Computed properties of VFe4AlSi2 (R-3m)

The starting structure is a guess, made by putting other elements into another crystal's structure, and relaxing or resizing it with learned potentials.

VASP relaxed the cell in r2SCAN, with PBE PAW potentials (Al, Si, V_sv, Fe), a 500 eV cutoff, Gaussian smearing of 0.02 eV. That geometry also served for the hybrid HSE06 (VASP) and PBEsol+SOC (VASP). A copy was also relaxed with PBEsol (VASP).

Computing times, on virtual CPUs of a shared Intel Xeon server
Method | k-points | One run
r2SCAN (VASP) | 7×7×7 | not given
r2SCAN (GPAW) | 7×7×7 | 7.8 min on 8 CPUs
PBEsol (VASP) | 7×7×7 | not given
PBEsol+SOC (VASP) | 7×7×7 | not given
MVS (VASP) | 7×7×7 | not given
HSE12s (VASP) | 4×4×4 | not given
HSE06 (VASP) | 4×4×4 | not given
One run is the wall time to compute the 8-atom cell from scratch, at fixed geometry with those k-points, plus any analysis of its bands, orbitals and charges, which differs between methods.

The properties listed below are for a state with no moment on Fe.

The crystal is trigonal (R-3m). Its primitive cell in POSCAR format:
VFe4AlSi2
1.0
-3.9215 0 0
-1.9608 -3.3961 0
1.9608 1.132 6.416
Al Si V Fe
1 2 1 4
Direct
0.5 0.5 0.5
0.2485 0.2485 0.7456
0.7515 0.7515 0.2544
0 0 0
0.1236 0.1236 0.3708
0.8764 0.8764 0.6292
0.3733 0.3733 0.1198
0.6267 0.6267 0.8802

At 0 K, the machine-learned potential PET-OMat-S finds no imaginary vibration in a supercell of 64 atoms.

Property | Method and value
Band gap (eV) | r2SCAN gives 0.66, HSE06 gives 1.43, PBEsol gives 0.26, PBEsol+SOC gives 0.28
Formation energy (eV/atom) | r2SCAN gives −0.377, PBEsol gives −0.642
Volume per atom (Å³) | r2SCAN gives 10.68, PBEsol gives 10.65
Harmonic-mean hole mass (m_e) | r2SCAN gives 0.55

In r2SCAN the gap is indirect; the valence edge is mainly Fe d and V d; the conduction edge is mainly Fe d. In GPAW, r2SCAN gives a formation energy of −0.332 eV/atom.